Relaxed structures from a DFT study of gaseous GeCl4; name: germanium tetrachloride

They can include metastable forms and fragments. An ion may have rearranged or come apart. Learned potentials proposed many of the starting structures.

The cation of GeCl4 (4 Cl and 1 Ge atoms, charge +1, doublet), relaxed in ωB97X-D3(BJ):
5
pbc="F F F"
Ge 0.108 0.027 0.256
Cl -0.36 1.159 -1.552
Cl -1.101 0.487 1.849
Cl 2.121 -0.24 0.557
Cl -0.767 -1.433 -1.111

The anion of GeCl4 (4 Cl and 1 Ge atoms, charge -1, doublet), relaxed in ωB97X-D3(BJ):
5
pbc="F F F"
Ge -0.238 -0.158 0.107
Cl -0.212 1.518 -1.337
Cl -0.95 0.978 2.04
Cl 1.914 -0.375 0.566
Cl -0.515 -1.963 -1.375
